Relaxed structures: F-43m BAs(111)B on R-3m RbTmS2(0001)

8 cells of BAs(111)B on 6 of RbTmS2(0001), with [10-1] along [1-100]; the film is strained by +2.0% and +2.0% in the plane and −0.3% along its normal. The learned potential PET-MAD placed the film on the substrate, for up to three pairs of terminations. DFT then relaxed up to 6 Å on each side of the interface, with the rest of the substrate held and the rest of the film rigid, and the same atoms of each slab alone.

The interface (64 As, 64 B, 18 Rb, 36 S and 18 Tm atoms), relaxed in r2SCAN+rVV10:
200
Lattice="-5.9726 -3.4483 0 5.9726 -10.3448 0 0 0 60.48" pbc="T T F"
Rb 1.97 -10.357 6.722
Rb -0.021 -6.909 6.722
Rb -2.012 -3.461 6.722
S -0.002 -11.493 8.808
S 3.976 -11.495 8.79
S -1.993 -8.045 8.808
S 1.986 -8.047 8.79
S -3.984 -4.596 8.808
S -0.005 -4.599 8.79
Tm 1.97 -12.654 10.307
Tm -0.021 -9.206 10.307
Tm 3.991 -9.191 10.276
Tm -2.012 -5.757 10.307
Tm 2 -5.742 10.276
Tm 0.009 -2.294 10.276
S 5.959 -10.35 11.801
S 2 -10.337 11.801
S 0.009 -6.889 11.801
S 3.968 -6.902 11.801
S 1.977 -3.454 11.801
S -1.982 -3.44 11.801
Rb 0 -11.494 14.124
Rb -1.991 -8.046 14.124
Rb 1.991 -8.046 14.124
Rb -3.982 -4.598 14.124
Rb 0 -4.598 14.124
Rb -1.991 -1.149 14.124
S 0 -9.195 16.473
S 3.982 -9.195 16.473
S -1.991 -5.747 16.473
S 1.991 -5.747 16.473
S -3.982 -2.299 16.473
S 0 -2.299 16.473
Tm 1.991 -10.345 17.926
Tm 0 -6.896 17.926
Tm 3.982 -6.897 17.926
Tm -1.991 -3.448 17.926
Tm 1.991 -3.448 17.926
Tm 0 0 17.926
S 0 -11.494 19.379
S -1.991 -8.046 19.379
S 1.991 -8.046 19.379
S -3.982 -4.598 19.379
S 0 -4.598 19.379
S -1.991 -1.149 19.379
Rb 0 -9.195 21.729
Rb 3.982 -9.195 21.729
Rb -1.991 -5.747 21.729
Rb 1.991 -5.747 21.729
Rb -3.982 -2.299 21.729
Rb 0 -2.299 21.729
S 1.98 -10.336 24.043
S -1.989 -3.464 24.045
S -5.955 -3.44 24.041
S -1.993 -10.329 24.062
S -3.972 -6.905 24.065
S -0.019 -6.905 24.064
Tm -0.011 -11.487 25.535
Tm 1.993 -8.029 25.531
Tm -3.982 -4.612 25.541
Tm 0.013 -4.603 25.538
Tm -1.973 -1.141 25.488
Tm -2.012 -8.056 25.584
S 3.989 -9.2 26.897
S -3.968 -2.292 26.897
S -0.004 -2.29 26.907
S 0.007 -9.181 26.955
S 1.967 -5.761 26.968
S -1.977 -5.747 26.962
Rb 2.027 -10.355 29.1
Rb -1.988 -3.412 29.144
Rb -0.036 -6.914 29.398
As 2.986 -12 32.031
As 0.066 -10.305 31.999
As 2.98 -8.623 31.997
As -2.988 -8.547 31.96
As -2.974 -5.218 31.995
As 0.09 -3.449 31.994
B 1.996 -10.282 32.977
B -3.974 -6.843 32.961
B -1.442 -11.229 33.182
B -1.448 -9.421 33.208
B 2.972 -6.864 33.207
B -1.43 -4.354 33.199
B -2.991 -3.455 33.209
B -1.427 -2.552 33.209
As 2.016 -10.32 35.028
As -3.956 -6.872 35.02
As -0.996 -11.998 35.075
As -1 -8.655 35.09
As 2.083 -6.872 35.09
As -0.996 -5.105 35.09
As -3.889 -3.434 35.088
As -0.996 -1.762 35.088
B 1.031 -12.042 35.713
B 3.999 -10.326 35.713
B 1.028 -8.606 35.72
B -1.975 -6.879 35.717
B -4.945 -5.163 35.721
B 1.03 -5.142 35.718
B -1.96 -10.329 35.886
B -1.96 -3.433 35.888
As 1.025 -12.051 37.841
As -1.962 -10.327 37.841
As 4.011 -10.327 37.841
As 1.025 -8.602 37.841
As -1.962 -6.878 37.841
As -4.948 -5.154 37.841
As 1.025 -5.154 37.841
As -1.962 -3.43 37.841
B 0.029 -13.775 38.517
B 3.015 -12.05 38.517
B 0.029 -10.326 38.517
B -2.957 -8.602 38.517
B 3.015 -8.602 38.517
B 0.029 -6.878 38.517
B -2.957 -5.154 38.517
B 0.029 -3.43 38.517
As 0.029 -13.775 40.592
As 3.015 -12.051 40.592
As 0.029 -10.327 40.592
As -2.957 -8.602 40.592
As 3.015 -8.602 40.592
As 0.029 -6.878 40.592
As -2.957 -5.154 40.592
As 0.029 -3.43 40.592
B -0.967 -12.05 41.268
B 2.02 -10.326 41.268
B -0.967 -8.602 41.268
B -3.953 -6.878 41.268
B 2.02 -6.878 41.268
B -0.967 -5.154 41.268
B -3.953 -3.43 41.268
B -0.967 -1.706 41.268
As -0.966 -12.051 43.342
As 2.02 -10.327 43.342
As -0.966 -8.602 43.342
As -3.953 -6.878 43.342
As 2.02 -6.878 43.342
As -0.966 -5.154 43.342
As -3.953 -3.43 43.342
As -0.966 -1.706 43.342
B 1.024 -12.05 44.019
B -1.962 -10.326 44.019
B 4.011 -10.326 44.019
B 1.024 -8.602 44.019
B -1.962 -6.878 44.019
B -4.948 -5.154 44.019
B 1.024 -5.154 44.019
B -1.962 -3.43 44.019
As 1.025 -12.051 46.093
As -1.962 -10.327 46.093
As 4.011 -10.327 46.093
As 1.025 -8.602 46.093
As -1.962 -6.878 46.093
As -4.948 -5.154 46.093
As 1.025 -5.154 46.093
As -1.962 -3.43 46.093
B 0.029 -13.775 46.77
B 3.015 -12.05 46.77
B 0.029 -10.326 46.77
B -2.957 -8.602 46.77
B 3.015 -8.602 46.77
B 0.029 -6.878 46.77
B -2.957 -5.154 46.77
B 0.029 -3.43 46.77
As 0.047 -13.745 48.827
As 2.987 -12.046 48.828
As 0.048 -10.348 48.828
As -2.986 -8.598 48.828
As 0.047 -6.848 48.827
As 0.048 -3.452 48.828
As 3.02 -8.598 48.888
As -2.952 -5.15 48.888
B -0.964 -8.599 49.237
B -0.964 -1.703 49.237
B -0.975 -12.047 49.586
B 2.03 -10.311 49.587
B -3.943 -6.862 49.587
B 2.03 -6.887 49.586
B -0.975 -5.151 49.586
B -3.943 -3.439 49.586
As -0.961 -8.595 51.2
As -0.961 -1.698 51.2
As -0.968 -12.043 51.797
As 2.029 -10.309 51.799
As -3.943 -6.861 51.799
As 2.03 -6.88 51.798
As -0.968 -5.146 51.797
As -3.943 -3.432 51.798
B 1.03 -12.044 51.99
B 1.03 -5.147 51.99
B 4.14 -10.532 52.285
B -1.832 -10.109 52.283
B 0.781 -8.595 52.287
B -1.832 -7.084 52.285
B -1.832 -3.213 52.283
B 0.781 -1.699 52.287
As -0.957 -8.596 53.827
As -0.957 -1.699 53.827

The strained slab of F-43m BAs(111)B alone (64 As and 64 B atoms), relaxed in r2SCAN+rVV10:
128
Lattice="-5.9726 -3.4483 0 5.9726 -10.3448 0 0 0 35.84" pbc="T T F"
As 3.005 -12.026 6.921
As 0.052 -10.315 6.92
As -2.967 -8.578 6.923
As 3.003 -8.613 6.921
As -2.971 -5.163 6.922
As 0.051 -3.417 6.921
B 2.002 -10.287 7.915
B -3.971 -6.839 7.914
B -1.445 -11.216 8.188
B -1.444 -9.44 8.203
B 2.992 -6.876 8.204
B -1.446 -4.318 8.188
B -2.982 -3.426 8.203
B -1.445 -2.542 8.202
As 2.019 -10.316 9.983
As -3.953 -6.869 9.983
As -0.995 -11.993 10.068
As -0.997 -8.652 10.074
As 2.086 -6.871 10.075
As -0.996 -5.095 10.068
As -3.887 -3.423 10.075
As -0.996 -1.755 10.074
B 1.034 -12.032 10.695
B 3.998 -10.322 10.695
B 1.032 -8.606 10.699
B -1.974 -6.873 10.696
B -4.94 -5.159 10.699
B 1.034 -5.136 10.696
B -1.958 -10.323 10.874
B -1.958 -3.426 10.873
As 1.027 -12.046 12.824
As -1.959 -10.322 12.824
As 4.013 -10.321 12.824
As 1.027 -8.597 12.824
As -1.959 -6.873 12.824
As -4.946 -5.149 12.824
As 1.027 -5.149 12.824
As -1.959 -3.425 12.824
B 0.031 -13.77 13.501
B 3.018 -12.045 13.501
B 0.031 -10.321 13.501
B -2.955 -8.597 13.501
B 3.018 -8.597 13.501
B 0.031 -6.873 13.501
B -2.955 -5.149 13.501
B 0.031 -3.425 13.501
As 0.032 -13.77 15.575
As 3.018 -12.046 15.575
As 0.032 -10.322 15.575
As -2.955 -8.597 15.575
As 3.018 -8.597 15.575
As 0.032 -6.873 15.575
As -2.955 -5.149 15.575
As 0.032 -3.425 15.575
B -0.964 -12.045 16.251
B 2.022 -10.321 16.251
B -0.964 -8.597 16.251
B -3.95 -6.873 16.251
B 2.022 -6.873 16.251
B -0.964 -5.149 16.251
B -3.95 -3.425 16.251
B -0.964 -1.701 16.251
As -0.964 -12.046 18.326
As 2.022 -10.322 18.326
As -0.964 -8.597 18.326
As -3.95 -6.873 18.326
As 2.022 -6.873 18.326
As -0.964 -5.149 18.326
As -3.95 -3.425 18.326
As -0.964 -1.701 18.326
B 1.027 -12.045 19.002
B -1.96 -10.321 19.002
B 4.013 -10.321 19.002
B 1.027 -8.597 19.002
B -1.96 -6.873 19.002
B -4.946 -5.149 19.002
B 1.027 -5.149 19.002
B -1.96 -3.425 19.002
As 1.027 -12.046 21.076
As -1.959 -10.322 21.076
As 4.013 -10.321 21.076
As 1.027 -8.597 21.076
As -1.959 -6.873 21.076
As -4.946 -5.149 21.076
As 1.027 -5.149 21.076
As -1.959 -3.425 21.076
B 0.031 -13.77 21.753
B 3.018 -12.045 21.753
B 0.031 -10.321 21.753
B -2.955 -8.597 21.753
B 3.018 -8.597 21.753
B 0.031 -6.873 21.753
B -2.955 -5.149 21.753
B 0.031 -3.425 21.753
As 0.05 -13.74 23.811
As 2.989 -12.041 23.812
As 0.051 -10.343 23.811
As -2.983 -8.593 23.812
As 0.05 -6.843 23.811
As 0.051 -3.447 23.811
As 3.023 -8.593 23.872
As -2.95 -5.145 23.872
B -0.962 -8.594 24.22
B -0.962 -1.698 24.22
B -0.972 -12.042 24.57
B 2.032 -10.306 24.571
B -3.94 -6.857 24.571
B 2.032 -6.882 24.57
B -0.972 -5.146 24.57
B -3.941 -3.434 24.57
As -0.959 -8.59 26.183
As -0.959 -1.693 26.183
As -0.966 -12.037 26.78
As 2.032 -10.304 26.782
As -3.941 -6.856 26.782
As 2.032 -6.875 26.781
As -0.966 -5.141 26.78
As -3.94 -3.427 26.781
B 1.033 -12.039 26.974
B 1.033 -5.142 26.974
B 4.143 -10.527 27.268
B -1.829 -10.104 27.267
B 0.784 -8.59 27.27
B -1.83 -7.079 27.268
B -1.829 -3.208 27.267
B 0.784 -1.694 27.27
As -0.954 -8.591 28.81
As -0.954 -1.694 28.81

The interface (64 As, 64 B, 18 Rb, 36 S and 18 Tm atoms), relaxed in r2SCAN+rVV10:
200
Lattice="-5.9726 -3.4483 0 5.9726 -10.3448 0 0 0 60.48" pbc="T T F"
Rb 1.97 -10.357 7.587
Rb -0.021 -6.909 7.587
Rb -2.012 -3.461 7.587
S -0.002 -11.493 9.673
S 3.976 -11.495 9.655
S -1.993 -8.045 9.673
S 1.986 -8.047 9.655
S -3.984 -4.596 9.673
S -0.005 -4.599 9.655
Tm 3.991 -9.191 11.141
Tm 2 -5.742 11.141
Tm 0.009 -2.294 11.141
Tm 1.97 -12.654 11.172
Tm -0.021 -9.206 11.172
Tm -2.012 -5.757 11.172
S 5.959 -10.35 12.667
S 2 -10.337 12.666
S 0.009 -6.889 12.666
S 3.968 -6.902 12.667
S 1.977 -3.454 12.667
S -1.982 -3.44 12.666
Rb 0 -11.494 14.989
Rb -1.991 -8.046 14.989
Rb 1.991 -8.046 14.989
Rb -3.982 -4.598 14.989
Rb 0 -4.598 14.989
Rb -1.991 -1.149 14.989
S 0 -9.195 17.338
S 3.982 -9.195 17.338
S -1.991 -5.747 17.338
S 1.991 -5.747 17.338
S -3.982 -2.299 17.338
S 0 -2.299 17.338
Tm 1.991 -10.345 18.791
Tm 0 -6.896 18.791
Tm 3.982 -6.897 18.791
Tm -1.991 -3.448 18.791
Tm 1.991 -3.448 18.791
Tm 0 0 18.791
S 0 -11.494 20.244
S -1.991 -8.046 20.244
S 1.991 -8.046 20.244
S -3.982 -4.598 20.244
S 0 -4.598 20.244
S -1.991 -1.149 20.244
Rb 0 -9.195 22.594
Rb 3.982 -9.195 22.594
Rb -1.991 -5.747 22.594
Rb 1.991 -5.747 22.594
Rb -3.982 -2.299 22.594
Rb 0 -2.299 22.594
S 0.002 -13.786 24.93
S 1.975 -10.35 24.93
S -1.982 -10.34 24.928
S -3.972 -6.886 24.921
S -0.006 -6.899 24.92
S -2.003 -3.45 24.923
Tm -0.025 -11.504 26.419
Tm 3.991 -11.484 26.391
Tm -2.001 -8.046 26.407
Tm 2.006 -8.038 26.387
Tm -3.998 -4.607 26.412
Tm 0.014 -4.583 26.378
S -0.001 -9.181 27.83
S 3.967 -9.2 27.835
S -1.979 -5.739 27.828
S 1.997 -5.737 27.799
S -3.983 -2.303 27.821
S -0.003 -2.3 27.816
Rb 1.918 -10.392 29.977
Rb 0.074 -6.838 29.957
Rb -1.987 -3.435 29.977
B -1.42 -9.064 32.677
B -4.414 -3.893 32.676
As 2.589 -9.101 33.217
As -0.391 -3.949 33.206
As -0.446 -10.747 33.408
As -0.443 -7.38 33.441
As -3.432 -5.577 33.399
As 2.599 -5.618 33.385
As -3.42 -2.193 33.392
As -0.396 -0.449 33.374
B 1.563 -10.737 34.065
B 4.52 -9.04 34.055
B 1.634 -7.443 34.065
B -1.427 -5.568 34.071
B 1.535 -3.867 34.054
B -1.351 -2.279 34.051
B -1.419 -9.073 34.39
B -4.405 -3.896 34.379
As 1.569 -10.802 36.163
As 4.565 -9.073 36.158
As 1.577 -7.353 36.164
As -1.419 -5.629 36.167
As 1.578 -3.9 36.157
As -1.409 -2.184 36.156
As -1.416 -9.076 36.343
As -4.401 -3.9 36.334
B 3.568 -10.804 36.848
B 0.566 -12.504 36.891
B 0.601 -9.078 36.887
B 3.555 -7.374 36.888
B -2.421 -7.333 36.892
B 0.58 -5.629 36.851
B -2.386 -3.904 36.886
B 0.568 -2.2 36.884
As 0.58 -12.527 38.952
As 3.566 -10.803 38.952
As 0.58 -9.079 38.952
As -2.407 -7.355 38.952
As 3.566 -7.355 38.952
As 0.58 -5.631 38.952
As -2.407 -3.907 38.952
As 0.58 -2.183 38.952
B -0.416 -10.803 39.629
B 2.57 -9.079 39.629
B -0.416 -7.355 39.629
B -3.402 -5.631 39.629
B 2.57 -5.631 39.629
B -0.416 -3.907 39.629
B -3.402 -2.183 39.629
B -0.416 -0.458 39.629
As -0.416 -10.803 41.703
As 2.571 -9.079 41.703
As -0.416 -7.355 41.703
As -3.402 -5.631 41.703
As 2.571 -5.631 41.703
As -0.416 -3.907 41.703
As -3.402 -2.183 41.703
As -0.416 -0.459 41.703
B 1.575 -10.803 42.38
B -1.411 -9.079 42.38
B 4.561 -9.079 42.38
B 1.575 -7.355 42.38
B -1.411 -5.631 42.38
B -4.398 -3.907 42.38
B 1.575 -3.907 42.38
B -1.411 -2.183 42.38
As 1.575 -10.803 44.454
As -1.411 -9.079 44.454
As 4.561 -9.079 44.454
As 1.575 -7.355 44.454
As -1.411 -5.631 44.454
As -4.397 -3.907 44.454
As 1.575 -3.907 44.454
As -1.411 -2.183 44.454
B 0.579 -12.527 45.13
B 3.566 -10.803 45.13
B 0.579 -9.079 45.13
B -2.407 -7.355 45.13
B 3.566 -7.355 45.13
B 0.579 -5.631 45.13
B -2.407 -3.907 45.13
B 0.579 -2.182 45.13
As 0.58 -12.527 47.205
As 3.566 -10.803 47.205
As 0.58 -9.079 47.205
As -2.407 -7.355 47.205
As 3.566 -7.355 47.205
As 0.58 -5.631 47.205
As -2.407 -3.907 47.205
As 0.58 -2.183 47.205
B -0.416 -10.803 47.881
B 2.57 -9.079 47.881
B -0.416 -7.355 47.881
B -3.402 -5.631 47.881
B 2.57 -5.631 47.881
B -0.416 -3.907 47.881
B -3.402 -2.183 47.881
B -0.416 -0.458 47.881
As -0.415 -10.8 49.942
As 2.577 -9.072 49.943
As -0.412 -7.35 49.948
As -3.396 -5.623 49.943
As 2.577 -5.631 49.942
As -0.415 -3.903 49.942
As -3.396 -2.183 49.942
As -0.412 -0.454 49.948
B 1.581 -10.8 50.576
B -1.408 -9.08 50.633
B 4.563 -9.071 50.634
B 1.584 -7.353 50.633
B -1.41 -5.622 50.634
B -4.388 -3.905 50.633
B 1.581 -3.904 50.576
B -1.408 -2.183 50.633
As 1.58 -10.798 52.718
As 1.581 -3.902 52.718
As -1.463 -9.172 52.788
As 4.511 -8.977 52.79
As 1.682 -7.352 52.789
As -1.462 -5.529 52.79
As -4.291 -3.903 52.789
As -1.463 -2.276 52.788
B 0.538 -12.598 52.912
B 3.658 -10.799 52.914
B 0.537 -9.002 52.911
B -2.314 -7.351 52.914
B 0.538 -5.702 52.912
B 0.537 -2.105 52.911

The strained slab of F-43m BAs(111)B alone (64 As and 64 B atoms), relaxed in r2SCAN+rVV10:
128
Lattice="-5.9726 -3.4483 0 5.9726 -10.3448 0 0 0 33.6" pbc="T T F"
B -1.423 -9.057 6.693
B -4.41 -3.884 6.692
As 2.593 -9.116 7.17
As -0.394 -3.942 7.171
As -0.454 -10.734 7.41
As -0.45 -7.385 7.41
As -3.441 -5.561 7.41
As 2.616 -5.615 7.409
As -3.437 -2.212 7.409
As -0.371 -0.442 7.409
B 1.564 -10.736 8.044
B 4.511 -9.035 8.044
B 1.634 -7.455 8.028
B -1.422 -5.564 8.044
B 1.525 -3.862 8.044
B -1.352 -2.282 8.029
B -1.415 -9.069 8.404
B -4.402 -3.896 8.403
As 1.574 -7.35 10.142
As -1.412 -2.177 10.143
As 1.567 -10.796 10.152
As 4.562 -9.066 10.152
As -1.419 -5.624 10.152
As 1.576 -3.894 10.152
As -1.415 -9.068 10.349
As -4.402 -3.896 10.349
B 3.565 -10.797 10.841
B 0.579 -5.625 10.841
B 0.564 -12.497 10.89
B 0.602 -9.072 10.882
B 3.552 -7.369 10.882
B -2.422 -7.325 10.89
B -2.385 -3.9 10.882
B 0.566 -2.196 10.882
As 0.578 -12.52 12.948
As 3.564 -10.796 12.948
As 0.578 -9.072 12.948
As -2.408 -7.348 12.948
As 3.564 -7.348 12.948
As 0.578 -5.624 12.948
As -2.408 -3.9 12.948
As 0.578 -2.176 12.948
B -0.417 -10.796 13.624
B 2.569 -9.072 13.624
B -0.417 -7.348 13.624
B -3.404 -5.624 13.624
B 2.569 -5.624 13.624
B -0.417 -3.899 13.624
B -3.404 -2.175 13.624
B -0.417 -0.451 13.624
As -0.417 -10.796 15.699
As 2.569 -9.072 15.699
As -0.417 -7.348 15.699
As -3.404 -5.624 15.699
As 2.569 -5.624 15.699
As -0.417 -3.9 15.699
As -3.404 -2.176 15.699
As -0.417 -0.452 15.699
B 1.573 -10.796 16.375
B -1.413 -9.072 16.375
B 4.56 -9.072 16.375
B 1.573 -7.348 16.375
B -1.413 -5.624 16.375
B -4.399 -3.9 16.375
B 1.573 -3.899 16.375
B -1.413 -2.175 16.375
As 1.574 -10.796 18.45
As -1.413 -9.072 18.45
As 4.56 -9.072 18.45
As 1.574 -7.348 18.45
As -1.413 -5.624 18.45
As -4.399 -3.9 18.45
As 1.574 -3.9 18.45
As -1.413 -2.176 18.45
B 0.578 -12.52 19.126
B 3.564 -10.796 19.126
B 0.578 -9.072 19.126
B -2.408 -7.348 19.126
B 3.564 -7.348 19.126
B 0.578 -5.624 19.126
B -2.408 -3.9 19.126
B 0.578 -2.175 19.126
As 0.578 -12.52 21.2
As 3.564 -10.796 21.2
As 0.578 -9.072 21.2
As -2.408 -7.348 21.2
As 3.564 -7.348 21.2
As 0.578 -5.624 21.2
As -2.408 -3.9 21.2
As 0.578 -2.176 21.2
B -0.417 -10.796 21.877
B 2.569 -9.072 21.877
B -0.417 -7.348 21.877
B -3.404 -5.624 21.877
B 2.569 -5.624 21.877
B -0.417 -3.899 21.877
B -3.404 -2.175 21.877
B -0.417 -0.451 21.877
As -0.416 -10.792 23.938
As 2.575 -9.065 23.938
As -0.413 -7.343 23.944
As -3.397 -5.616 23.938
As 2.575 -5.624 23.938
As -0.416 -3.896 23.938
As -3.397 -2.176 23.938
As -0.413 -0.447 23.944
B 1.579 -10.793 24.572
B -1.41 -9.073 24.628
B 4.561 -9.064 24.63
B 1.583 -7.346 24.629
B -1.411 -5.615 24.63
B -4.39 -3.897 24.629
B 1.579 -3.897 24.572
B -1.41 -2.176 24.628
As 1.579 -10.791 26.714
As 1.579 -3.895 26.714
As -1.464 -9.165 26.783
As 4.509 -8.97 26.786
As 1.68 -7.344 26.785
As -1.463 -5.521 26.786
As -4.293 -3.896 26.785
As -1.464 -2.269 26.783
B 0.537 -12.591 26.908
B 3.657 -10.792 26.909
B 0.536 -8.995 26.907
B -2.316 -7.343 26.909
B 0.537 -5.695 26.908
B 0.536 -2.098 26.907
